Computed properties of Rb2PtBrCl2I (Amm2)

Rb2PtBrCl2I was modelled from Rb2PdCl3I (Amm2; itself a constructed crystal) by replacing 33.3% of the Cl by Br in an ordered pattern, then replacing Pd by Pt.

How was it computed?
VASP relaxed the cell in HSE06, with PBE PAW potentials (Cl, Br, Rb_sv, I_GW, Pt), a 500 eV cutoff, Gaussian smearing of 0.02 eV, 25% exact exchange screened at 0.2 1/Å, and energies, forces and stresses corrected to twice the k-points along each axis by r2SCAN's change. A copy was also relaxed with r2SCAN (VASP).

Computing times, on virtual CPUs of a shared Intel Xeon server
Method | k-points | One run
HSE06 (VASP) | 4×2×2 | 5.3 min on 4 CPUs
r2SCAN (VASP) | 6×4×4 | 4 min on 2 CPUs
MN15-L (VASP) | 6×4×4 | 18 min on 2 CPUs
revTPSS (VASP) | 6×4×4 | 10 min on 1 CPU
M08-SO (VASP) | 3×2×2 | 8.5 min on 2 CPUs
One run is the wall time to compute the 7-atom cell from scratch, at fixed geometry with those k-points, plus any analysis of its bands, orbitals and charges, which differs between methods. Semilocal runs correct the energies, forces and stresses of HSE06 (VASP) for a coarse k-mesh, and a single run's time leaves them out.

Spin-orbit coupling is left out of the properties listed below, though the crystal holds I and Pt. The formation energy's elemental references include the Br2 molecule and the I2 molecule. The HSE06 k-mesh is coarse, which can put its gap about 0.05 eV off.

Where are the atoms?
data_Rb2PtBrCl2I
_symmetry_space_group_name_H-M 'Amm2'
_symmetry_Int_Tables_number 38
_cell_length_a 4.636
_cell_length_b 11.451
_cell_length_c 9.84
_cell_angle_alpha 90
_cell_angle_beta 90
_cell_angle_gamma 90
loop_
_atom_site_label
_atom_site_fract_x
_atom_site_fract_y
_atom_site_fract_z
Br1 0.5 0 0.0038
Cl1 0.5 0.2017 0.2539
Rb1 0 0.2366 0.0017
Pt1 0.5 0 0.2553
I1 0.5 0 0.5187

What is known of its stability?
At 0 K, the machine-learned potential PET-OMat-S finds no imaginary vibration in a supercell of 56 atoms.

What does the calculation predict?
Band gap (eV): HSE06 gives 2.76, r2SCAN gives 1.65
Formation energy (eV/atom): HSE06 gives −1.382, r2SCAN gives −1.447
Volume per atom (Å³): HSE06 gives 37.31, r2SCAN gives 35.78

In HSE06 the gap is direct; the valence edge is mainly I p and Pt d; the conduction edge is mainly Pt d. M08-SO typically makes a semiconductor's gap 1.7 eV too wide. The hybrid M08-SO in the program VASP disagrees on the band gap, giving 5.07 eV.